Relaxed structures from a DFT study of interstitial C near the interface of SiO2 on 4H-SiC(1-100)

They can include metastable forms and reference structures, such as a clean host or a free molecule. Learned potentials proposed many of the starting structures, and made any amorphous part.

A periodic cell (C81H4O69Si112, charge +2), relaxed in r2SCAN:
266
Lattice="12.3112 0 0 0 10.0772 0 -0.1149 0.7693 25.09" pbc="T T T"
C 4.599 7.167 0.147
Si 7.619 5.142 0.216
Si 4.527 5.246 0.174
C 7.739 7.048 0.215
C 1.489 7.16 0.225
H 3.037 10.02 0.166
Si 10.748 5.133 0.339
Si 1.485 5.265 0.304
C 10.731 7.029 0.343
Si 6.094 2.669 1.139
Si 3.03 2.759 1.149
C 9.157 4.53 1.125
C 6.071 4.555 1.056
Si 3.051 7.748 1.131
Si 6.151 7.755 1.066
Si 12.297 2.635 1.151
Si 9.187 2.684 1.225
C 12.299 4.524 1.158
C 3.035 4.655 1.181
Si 9.209 7.749 1.193
Si 12.277 7.747 1.167
C 3.043 9.616 1.188
C 6.166 9.637 1.152
C 9.193 9.643 1.165
C 12.236 9.624 1.175
Si 1.5 0.183 2.038
Si 4.591 0.19 2.024
C 1.524 2.075 2.034
C 4.556 2.086 2.014
Si 7.665 0.179 2.087
Si 10.726 0.176 2.09
C 7.635 2.074 2.063
C 10.746 2.07 2.064
Si 3.046 5.24 2.949
Si 6.108 5.206 2.884
Si 9.183 5.205 2.919
Si 12.284 5.192 2.942
C 3.053 7.128 2.912
C 6.144 7.106 2.855
C 9.206 7.102 2.938
C 12.282 7.094 2.925
Si 1.512 2.7 3.821
Si 4.574 2.702 3.807
Si 7.653 2.699 3.83
Si 10.744 2.698 3.833
C 1.511 4.59 3.837
C 4.585 4.593 3.808
C 7.647 4.588 3.8
C 10.73 4.585 3.812
Si 1.511 7.741 3.817
Si 4.601 7.746 3.785
Si 7.663 7.731 3.81
Si 10.748 7.728 3.83
C 1.5 9.628 3.814
C 4.596 9.633 3.801
C 7.669 9.618 3.84
C 10.738 9.616 3.845
Si 3.048 0.181 4.696
Si 6.125 0.184 4.707
Si 9.205 0.18 4.73
Si 12.282 0.182 4.719
C 3.045 2.077 4.702
C 6.116 2.077 4.695
C 9.202 2.077 4.716
C 12.282 2.079 4.712
Si 1.507 5.226 5.615
Si 4.59 5.226 5.587
Si 7.661 5.225 5.588
Si 10.739 5.225 5.597
C 1.512 7.12 5.6
C 4.599 7.122 5.571
C 7.67 7.117 5.586
C 10.748 7.116 5.603
Si 3.045 2.707 6.475
Si 6.126 2.707 6.464
Si 9.211 2.709 6.494
Si 12.278 2.71 6.487
C 3.054 4.598 6.498
C 6.123 4.594 6.469
C 9.206 4.598 6.485
C 12.271 4.599 6.499
Si -0.029 7.745 6.497
Si 3.059 7.744 6.476
Si 6.135 7.747 6.47
Si 9.21 7.746 6.486
C -0.028 9.633 6.494
C 3.049 9.633 6.476
C 6.132 9.634 6.479
C 9.214 9.635 6.5
C 4.591 2.083 7.336
C 1.5 2.085 7.364
C 7.666 2.086 7.359
C 10.752 2.094 7.401
Si 1.511 10.268 7.37
Si 4.591 10.265 7.353
Si 7.672 10.269 7.368
Si 10.753 10.272 7.391
Si 6.127 5.232 8.238
C 6.147 7.124 8.244
Si 3.059 5.231 8.284
Si 9.212 5.236 8.267
Si 12.267 5.234 8.283
C -0.033 7.127 8.287
C 3.065 7.125 8.266
C 9.215 7.13 8.268
Si 1.495 2.709 9.133
Si 4.598 2.714 9.089
Si 7.667 2.719 9.126
C 7.659 4.606 9.112
Si 4.623 7.742 9.134
Si 1.519 7.754 9.147
Si 7.678 7.759 9.145
C 4.6 9.627 9.126
C 7.681 9.644 9.145
Si 10.758 2.725 9.19
C 1.495 4.599 9.158
C 4.615 4.603 9.179
C 10.733 4.617 9.218
Si 10.736 7.76 9.178
C 1.51 9.64 9.152
C 10.762 9.65 9.174
C 3.058 2.06 9.931
C 6.116 2.087 9.977
C 9.2 2.093 10.028
Si 3.065 10.24 10.009
Si 6.132 10.278 9.995
Si 9.219 10.287 10.035
C -0.005 2.115 10.12
Si -0.012 10.288 10.07
Si 1.494 5.251 10.921
Si 7.653 5.25 10.859
C 1.527 7.141 10.931
C 4.663 7.126 10.925
C 7.684 7.149 10.94
Si 4.655 5.234 10.99
Si 10.727 5.274 11.022
C 10.721 7.167 10.998
Si 3.049 2.714 11.628
Si 6.078 2.7 11.729
Si 9.217 2.709 11.792
C 3.043 4.601 11.759
C 9.132 4.584 11.788
Si 3.114 7.713 11.774
Si -0.017 7.786 11.799
Si 6.166 7.813 11.808
C 3.081 9.585 11.804
C 6.143 9.688 11.77
C 9.225 9.707 11.832
Si 0.001 2.777 11.938
C 6.218 4.575 11.901
C -0.037 4.673 11.946
Si 9.183 7.831 11.862
C -0.003 9.648 11.867
C 4.531 2.108 12.614
C 7.616 2.139 12.646
C 1.63 2.071 12.68
C 10.743 2.109 12.711
Si 1.576 10.247 12.684
Si 4.598 10.293 12.66
Si 10.776 10.32 12.732
Si 7.656 10.355 12.657
O 8.73 4.95 13.175
O 3.286 6.942 13.232
O -0.046 7.145 13.317
Si 3.004 5.351 13.457
O 6.353 7.484 13.455
O 8.963 7.576 13.514
Si 7.191 4.46 13.566
Si 0.106 5.549 13.614
H 10.666 2.473 13.745
O 7.334 2.843 13.916
O 2.156 2.525 13.993
Si 3.8 2.801 14.148
H 4.63 9.835 14.068
O 1.577 5.261 14.216
O 7.608 9.739 14.187
O 1.702 9.752 14.233
O 4.032 4.436 14.35
Si 7.622 8.109 14.268
O 10.856 9.848 14.311
O 11.407 5.201 14.849
O 6.818 5.105 15.002
O 4.293 2.144 15.528
Si 1.788 9.005 15.646
O 2.84 7.763 15.691
Si 11.262 9.454 15.801
O 7.579 7.9 15.913
O 0.255 8.504 15.962
O 11.094 3.109 16.394
Si 11.415 4.694 16.364
Si 6.182 5.204 16.474
O 5.107 6.408 16.485
O 9.923 8.836 16.514
O 11.596 0.623 16.75
Si 3.988 7.514 16.81
O 2.312 10.078 16.769
Si 4.299 2.848 16.977
Si 8.422 8.684 17.02
O 5.612 3.808 17.089
O 4.656 8.99 17.149
O 3.05 3.861 17.186
O 0.5 4.926 17.185
O 10.143 5.377 17.165
Si 11.761 2.044 17.408
O 7.446 5.583 17.476
O 0.984 2.418 17.719
O 7.689 9.936 17.835
Si 3.605 10.12 17.754
Si 1.598 3.915 17.874
O 4.244 1.534 17.962
Si 8.864 5.251 18.103
O 3.167 7.062 18.14
C 8.992 7.865 18.683
O 10.997 2.123 18.836
O 8.812 3.987 19.078
O 9.194 6.71 19.101
O 3.181 9.514 19.214
O 1.819 4.258 19.433
O 9.381 8.917 19.445
Si 7.655 10.163 19.441
Si 3.228 7.908 19.517
O 7.879 1.588 19.956
O 4.677 7.545 20.143
O 6.807 9.123 20.295
Si 11.277 2.004 20.423
Si 8.571 3.097 20.429
O 1.975 7.453 20.4
O 11.598 7.811 20.409
Si 10.63 9.031 20.748
O 11.322 10.461 20.671
Si 1.222 4.132 20.928
O 0.245 2.813 20.962
O 9.945 2.627 21.107
Si 5.939 7.864 21.065
O 0.372 5.507 21.182
O 6.87 6.547 21.206
Si 0.6 7.108 21.151
O 7.838 4.112 21.457
O 9.534 8.963 21.897
O 2.438 3.965 21.995
Si 7.78 5.593 22.194
O 9.189 6.43 22.301
O 5.427 8.27 22.504
O 0.611 7.826 22.573
Si 9.287 7.876 23.084
O 2.917 8.939 23.086
Si 2.757 4.434 23.523
Si 1.393 8.757 23.643
Si 4.446 8.9 23.625
O 0.714 10.255 23.627
O 4.104 5.363 23.749
O 7.308 5.429 23.725
O 4.99 10.447 23.702
O 7.648 0.888 23.838
O 10.485 0.863 23.854
O 1.481 5.382 23.891
O 7.91 8.204 23.885
H 10.678 5.492 24.012
O 10.589 8.131 24.002
Si 11.975 1.019 24.553
Si 6.17 1.092 24.552
Si 9.069 1.2 24.596
O 2.867 3.203 24.598
O 5.952 2.702 24.741
O -0.089 2.636 24.751
O 9.079 2.822 24.803

A periodic cell (C81H4O69Si112, charge +2), relaxed in r2SCAN:
266
Lattice="12.3112 0 0 0 10.0772 0 -0.1149 0.7693 25.09" pbc="T T T"
Si 7.627 5.136 0.18
Si 4.534 5.269 0.169
C 7.789 7.048 0.176
C 1.494 7.177 0.238
C 4.619 7.184 0.16
H 3.044 10.025 0.171
Si 10.75 5.118 0.338
Si 1.487 5.287 0.307
C 10.746 7.015 0.351
Si 6.101 2.683 1.135
Si 3.034 2.778 1.116
C 9.161 4.532 1.132
C 6.082 4.569 1.056
Si 3.061 7.761 1.138
Si 6.163 7.774 1.075
Si 12.302 2.646 1.155
Si 9.19 2.686 1.226
C -0.003 4.535 1.173
C 3.042 4.672 1.185
Si 9.217 7.774 1.22
Si 12.293 7.768 1.192
C 3.052 9.628 1.196
C 6.181 9.649 1.157
C 12.241 9.639 1.19
C 9.203 9.65 1.175
Si 1.507 0.194 2.042
Si 4.599 0.201 2.023
C 1.536 2.086 2.03
C 4.559 2.097 2.004
Si 7.67 0.189 2.094
Si 10.734 0.187 2.1
C 7.64 2.081 2.069
C 10.751 2.079 2.073
Si 3.052 5.247 2.946
Si 6.117 5.211 2.876
Si 9.187 5.205 2.916
Si 12.288 5.198 2.947
C 3.061 7.135 2.921
C 6.16 7.112 2.858
C 9.215 7.104 2.945
C 12.289 7.098 2.942
Si 1.52 2.704 3.815
Si 4.578 2.706 3.797
Si 7.658 2.702 3.831
Si 10.748 2.701 3.836
C 1.518 4.594 3.841
C 4.593 4.597 3.807
C 7.652 4.591 3.803
C 10.735 4.589 3.819
Si 1.52 7.747 3.83
Si 7.667 7.737 3.825
Si 10.757 7.735 3.848
Si 4.607 7.752 3.792
C 1.508 9.633 3.821
C 4.605 9.638 3.804
C 7.678 9.621 3.848
C 10.744 9.62 3.855
Si 3.054 0.183 4.703
Si 6.13 0.187 4.714
Si 9.211 0.182 4.742
Si 12.287 0.184 4.728
C -0.022 2.08 4.712
C 3.052 2.078 4.701
C 6.119 2.078 4.694
C 9.207 2.077 4.72
Si 1.511 5.224 5.617
Si 4.595 5.225 5.585
Si 7.665 5.223 5.589
Si 10.742 5.223 5.6
C 1.517 7.118 5.609
C 4.606 7.121 5.575
C 7.676 7.115 5.593
C 10.752 7.113 5.614
Si -0.029 2.705 6.487
Si 3.048 2.703 6.473
Si 6.13 2.703 6.464
Si 9.214 2.704 6.495
C 3.06 4.593 6.496
C 6.127 4.59 6.469
C 9.21 4.592 6.487
C 12.275 4.593 6.501
Si -0.025 7.741 6.511
Si 3.063 7.74 6.488
Si 6.138 7.744 6.48
Si 9.214 7.742 6.5
C -0.024 9.627 6.501
C 3.054 9.628 6.481
C 6.139 9.63 6.484
C 9.22 9.629 6.508
C 4.595 2.076 7.334
C 1.504 2.076 7.362
C 7.67 2.078 7.359
C 10.756 2.085 7.401
Si 1.512 10.259 7.382
Si 4.594 10.258 7.362
Si 7.677 10.262 7.38
Si 10.756 10.264 7.404
Si 6.13 5.223 8.239
C 6.152 7.115 8.248
Si 3.061 5.221 8.283
Si 9.214 5.227 8.268
Si 12.269 5.224 8.285
C -0.031 7.115 8.293
C 3.068 7.115 8.272
C 9.218 7.118 8.274
Si 1.495 2.695 9.131
Si 4.599 2.703 9.087
Si 7.67 2.706 9.128
C 7.663 4.593 9.108
Si 4.626 7.73 9.147
C 4.604 9.614 9.127
Si 10.76 2.71 9.189
C 1.499 4.584 9.153
C 4.617 4.591 9.173
C 10.734 4.6 9.216
Si 1.52 7.74 9.162
Si 7.682 7.747 9.158
Si 10.737 7.745 9.192
C 1.509 9.626 9.161
C 7.688 9.632 9.153
C 10.764 9.633 9.183
C 3.06 2.043 9.923
C 6.118 2.069 9.971
C 9.203 2.075 10.029
Si 3.066 10.224 10.019
Si 6.134 10.262 10.005
C -0.007 2.091 10.114
Si -0.016 10.264 10.095
Si 9.224 10.269 10.058
Si 1.496 5.232 10.919
Si 7.656 5.236 10.854
C 1.525 7.122 10.94
C 4.669 7.112 10.931
C 7.687 7.132 10.943
Si 4.654 5.219 10.988
Si 10.73 5.254 11.021
C 10.718 7.145 11
Si 3.045 2.699 11.62
Si 6.069 2.677 11.722
Si 9.223 2.683 11.796
C 3.045 4.585 11.754
C 9.129 4.558 11.789
Si 3.116 7.694 11.784
Si -0.025 7.755 11.822
Si 6.175 7.797 11.83
C 3.082 9.566 11.802
C 6.145 9.672 11.772
Si -0.006 2.75 11.926
C 6.218 4.548 11.874
C -0.03 4.64 11.921
Si 9.182 7.811 11.884
C -0.012 9.619 11.894
C 9.23 9.689 11.851
C 4.523 2.086 12.603
C 7.612 2.112 12.65
C 1.623 2.043 12.663
C 10.743 2.083 12.723
Si 1.573 10.214 12.703
Si 4.597 10.272 12.667
Si 7.656 10.322 12.685
Si 10.772 10.289 12.805
O 8.715 4.937 13.159
O 3.297 6.924 13.237
O 12.236 7.087 13.322
Si 7.169 4.45 13.537
Si 3.006 5.334 13.463
O 6.373 7.474 13.459
O 8.971 7.552 13.518
Si 0.099 5.488 13.604
H 10.68 2.476 13.747
O 7.334 2.83 13.892
O 2.126 2.518 13.958
Si 3.772 2.771 14.14
H 4.632 9.813 14.071
O 1.576 5.24 14.199
O 1.726 9.708 14.232
O 7.608 9.707 14.199
O 4.023 4.398 14.336
Si 7.641 8.076 14.323
O 10.838 9.849 14.387
O 11.393 5.012 14.763
O 6.702 5.108 14.906
O 4.201 2.064 15.501
O 2.79 7.709 15.734
Si 1.764 8.968 15.666
O 7.614 7.814 15.929
O 0.24 8.463 15.939
Si 11.218 9.384 15.894
Si 11.365 4.552 16.305
O 11.098 2.96 16.394
Si 6.076 5.146 16.392
O 5.042 6.38 16.442
O 9.947 8.651 16.572
Si 3.966 7.503 16.839
O 2.276 10.057 16.765
Si 4.207 2.813 16.938
O 11.559 10.591 16.894
O 5.516 3.746 16.967
O 10.057 5.239 16.981
O 2.984 3.858 17.119
O 0.434 4.863 17.12
O 4.621 8.994 17.106
Si 8.475 8.432 17.171
O 7.349 5.374 17.352
Si 11.764 1.964 17.49
O 0.999 2.372 17.716
Si 3.585 10.12 17.736
Si 1.547 3.896 17.843
O 4.177 1.542 17.945
Si 8.798 5.194 17.972
O 7.747 9.646 17.983
O 3.23 7.078 18.223
C 8.853 7.02 18.567
O 11.089 2.155 18.939
O 8.836 4.007 19.045
O 3.19 9.565 19.209
O 1.775 4.328 19.377
Si 3.313 7.983 19.569
O 9.594 9.854 19.633
Si 7.991 10.149 19.556
O 9.077 7.3 19.704
O 7.779 1.682 19.903
O 4.785 7.713 20.174
O 11.685 8.144 20.339
Si 8.527 3.094 20.373
Si 11.306 2.129 20.546
O 2.068 7.584 20.491
O 7.012 9.202 20.479
Si 10.683 9.374 20.738
Si 1.192 4.333 20.884
O 11.589 10.686 21.039
O 9.893 2.669 21.124
O 0.186 3.079 21.06
O 0.364 5.725 21.081
Si 0.592 7.33 21.08
Si 6.076 7.99 21.091
O 6.884 6.59 21.266
O 7.821 4.144 21.42
O 2.441 4.146 21.935
O 9.685 8.982 21.948
Si 7.797 5.595 22.169
O 9.222 6.407 22.372
O 0.584 7.9 22.587
O 5.5 8.303 22.559
Si 9.365 7.881 23.043
O 2.938 8.938 23.112
Si 2.749 4.502 23.48
Si 1.406 8.787 23.638
Si 4.474 8.917 23.617
O 7.316 5.413 23.719
O 0.782 10.304 23.689
O 4.968 10.48 23.736
O 4.101 5.414 23.751
O 7.652 0.89 23.852
O 10.502 0.864 23.886
O 1.465 5.42 23.901
O 8.004 8.244 23.916
H 10.699 5.476 24.017
O 10.615 8.138 24.066
Si 6.175 1.11 24.546
Si 11.992 1.04 24.557
Si 9.077 1.204 24.589
O 2.863 3.257 24.562
O 5.965 2.718 24.745
O -0.089 2.657 24.765
O 9.084 2.824 24.812

A periodic cell (C81H4O69Si112, charge +2), relaxed in r2SCAN:
266
Lattice="12.3112 0 0 0 10.0772 0 -0.1149 0.7693 25.09" pbc="T T T"
C 4.583 7.157 0.124
Si 4.529 5.239 0.161
Si 7.612 5.152 0.171
C 1.453 7.14 0.207
C 7.772 7.054 0.175
H 3.026 10.007 0.153
Si 1.48 5.24 0.277
Si 10.745 5.099 0.361
C 10.745 6.988 0.408
C 6.072 4.557 1.039
Si 6.149 7.75 1.024
Si 3.012 2.748 1.123
Si 6.074 2.673 1.128
C 9.14 4.505 1.104
C 12.304 4.492 1.148
Si 3.041 7.728 1.116
C 6.133 9.631 1.141
C 9.18 9.617 1.141
Si 12.262 2.615 1.151
Si 9.169 2.664 1.213
C 3.026 4.643 1.159
Si 9.204 7.717 1.196
Si 12.269 7.704 1.21
C 3.018 9.598 1.173
C 12.187 9.591 1.154
Si 1.486 0.166 2.029
Si 4.566 0.177 2.024
C 1.5 2.05 2
C 4.534 2.077 1.996
C 7.617 2.058 2.04
Si 7.632 0.165 2.078
Si 10.695 0.165 2.092
C 10.722 2.053 2.059
C 6.145 7.096 2.824
Si 3.039 5.223 2.936
Si 6.105 5.197 2.869
Si 9.172 5.184 2.911
Si 12.285 5.168 2.945
C 3.043 7.112 2.897
C 9.201 7.082 2.937
C 12.288 7.072 2.95
Si 1.498 2.682 3.81
Si 4.561 2.691 3.796
Si 7.641 2.685 3.82
Si 10.73 2.683 3.834
C 1.509 4.569 3.827
C 4.579 4.581 3.79
C 7.638 4.572 3.788
C 10.723 4.568 3.799
Si 1.513 7.722 3.829
Si 4.597 7.73 3.772
Si 7.655 7.713 3.805
Si 10.74 7.706 3.84
C 1.482 9.611 3.799
C 4.581 9.618 3.792
C 7.659 9.602 3.824
C 10.723 9.597 3.833
Si 3.036 0.165 4.693
Si 6.112 0.168 4.702
Si 9.191 0.163 4.729
Si 12.268 0.165 4.717
C 3.031 2.061 4.684
C 6.103 2.062 4.678
C 9.189 2.06 4.704
C 12.27 2.061 4.698
Si 1.504 5.208 5.614
Si 4.584 5.212 5.579
Si 7.654 5.21 5.583
Si 10.733 5.209 5.594
C 1.511 7.104 5.604
C 4.596 7.108 5.558
C 7.662 7.102 5.578
C 10.741 7.099 5.605
Si 3.035 2.692 6.468
Si 6.118 2.691 6.457
Si 9.202 2.692 6.49
Si 12.271 2.693 6.483
C 3.049 4.582 6.486
C 6.116 4.579 6.455
C 9.201 4.582 6.473
C 12.266 4.582 6.487
Si 3.059 7.728 6.483
Si 6.13 7.732 6.473
Si 9.2 7.73 6.494
Si 12.277 7.728 6.505
C 3.039 9.617 6.467
C 6.125 9.619 6.469
C 9.205 9.618 6.493
C 12.274 9.616 6.486
C 4.582 2.067 7.319
C 7.658 2.069 7.346
C 1.491 2.069 7.352
C 10.745 2.077 7.388
Si 4.583 10.249 7.352
Si 1.502 10.251 7.372
Si 7.664 10.252 7.369
Si 10.745 10.255 7.393
Si 6.122 5.218 8.232
C 6.145 7.11 8.245
Si 3.055 5.216 8.282
Si 9.209 5.221 8.263
Si 12.263 5.218 8.281
C 3.066 7.11 8.269
C 9.207 7.114 8.273
C 12.272 7.111 8.288
Si 1.487 2.693 9.129
Si 4.592 2.7 9.079
Si 7.663 2.704 9.12
C 1.491 4.583 9.147
C 7.656 4.592 9.092
C 1.502 9.624 9.149
C 4.594 9.612 9.12
C 7.676 9.628 9.141
Si 10.753 2.709 9.185
C 4.609 4.59 9.164
C 10.731 4.601 9.206
Si 1.516 7.737 9.155
Si 4.628 7.729 9.154
Si 7.673 7.744 9.169
Si 10.728 7.744 9.194
C 10.756 9.632 9.17
C 3.052 2.045 9.914
C 6.11 2.069 9.953
C 9.198 2.076 10.014
Si 3.059 10.225 10.011
Si 6.127 10.261 9.996
Si 9.214 10.268 10.039
C -0.013 2.095 10.111
Si -0.02 10.268 10.079
Si 7.654 5.238 10.843
Si 1.491 5.235 10.919
C 1.525 7.125 10.933
C 4.679 7.12 10.949
Si 4.656 5.227 10.982
Si 10.728 5.261 11.018
C 7.683 7.135 10.97
C 10.712 7.153 11.013
Si 3.045 2.704 11.612
Si 6.074 2.687 11.703
C 3.043 4.59 11.743
Si 9.22 2.693 11.783
C 9.135 4.567 11.762
Si 3.115 7.699 11.782
Si -0.021 7.764 11.817
C 3.075 9.571 11.802
C 6.142 9.684 11.768
C 9.218 9.695 11.827
Si -0.006 2.757 11.936
C 6.214 4.558 11.853
C -0.038 4.651 11.933
Si 6.187 7.814 11.887
Si 9.173 7.82 11.919
C -0.01 9.628 11.875
C 4.529 2.095 12.583
C 7.615 2.14 12.608
C 1.627 2.058 12.659
C 10.74 2.084 12.716
Si 1.57 10.237 12.687
Si 4.596 10.285 12.654
Si 7.655 10.362 12.653
Si 10.76 10.289 12.756
O 8.717 4.976 13.129
O 3.288 6.927 13.238
O -0.048 7.107 13.325
Si 3.007 5.332 13.45
Si 7.179 4.46 13.505
O 6.41 7.585 13.547
Si 0.104 5.507 13.619
O 8.969 7.62 13.576
H 10.659 2.47 13.742
O 7.336 2.85 13.871
O 2.156 2.514 13.966
Si 3.802 2.777 14.121
H 4.623 9.835 14.062
O 1.583 5.237 14.204
O 1.699 9.773 14.241
O 7.629 9.834 14.196
O 4.035 4.407 14.319
O 10.796 9.743 14.304
Si 7.685 8.22 14.418
O 11.421 5.085 14.828
O 6.687 5.136 14.853
O 4.297 2.097 15.485
O 2.799 7.801 15.71
Si 1.768 9.058 15.675
Si 11.246 9.519 15.831
O 0.25 8.573 16.02
O 7.736 8.135 16.069
O 11.694 0.861 16.439
Si 11.363 4.83 16.418
Si 6.139 5.22 16.358
O 5.084 6.454 16.375
O 10.934 3.295 16.699
Si 4.007 7.563 16.761
O 10.063 8.953 16.755
O 2.297 10.122 16.805
Si 4.273 2.869 16.904
O 5.547 3.849 16.999
O 2.996 3.868 16.998
O 10.191 5.732 17.068
O 4.656 9.05 17.089
O 0.509 5.053 17.166
O 7.445 5.509 17.223
Si 11.727 2.095 17.421
Si 8.623 8.617 17.392
Si 3.63 10.175 17.735
O 0.924 2.549 17.772
Si 1.61 4.014 17.783
O 4.206 1.604 17.944
Si 8.83 5.768 17.953
O 3.27 7.104 18.155
O 8.749 7.341 18.415
O 8.201 9.88 18.399
O 11.07 1.762 18.87
O 8.919 4.622 19.094
O 3.28 9.548 19.22
O 2.025 4.397 19.317
C 11.459 8.543 19.372
Si 3.549 7.965 19.485
O 7.688 2.173 19.651
Si 7.832 10.594 19.839
O -0.081 7.854 19.862
O 5.039 7.659 19.968
Si 8.534 3.5 20.201
Si 11.288 2.234 20.393
O 6.713 9.59 20.512
O 2.485 7.442 20.609
O 0.316 3.04 20.751
O 9.979 3.062 20.841
Si 1.41 4.202 20.782
O 0.591 5.601 21.107
Si 6.123 8.159 21.053
O 8.881 10.715 21.094
Si 1.09 7.083 21.208
O 11.451 0.859 21.276
O 7.147 6.923 21.285
O 7.758 4.318 21.381
O 2.537 3.993 21.937
O 10.036 8.702 21.888
Si 10.149 10.293 21.934
Si 7.829 5.731 22.166
O 9.355 6.301 22.405
O 0.599 7.934 22.427
O 5.339 8.281 22.454
Si 9.517 7.754 23.092
O 2.86 8.957 23.113
Si 2.786 4.433 23.484
O 10.286 0.765 23.597
Si 1.349 8.757 23.643
Si 4.41 8.894 23.599
O 0.642 10.247 23.595
O 4.126 5.346 23.742
O 7.28 5.509 23.682
O 4.894 10.46 23.711
O 7.543 0.859 23.833
O 1.507 5.407 23.835
O 8.124 8.209 23.866
H 10.713 5.475 24.037
O 10.762 8.098 24.087
Si 11.969 0.989 24.559
Si 6.071 1.099 24.55
Si 8.926 1.161 24.605
O 2.823 3.2 24.565
O 12.085 2.596 24.717
O 5.911 2.711 24.728
O 9.101 2.758 24.789
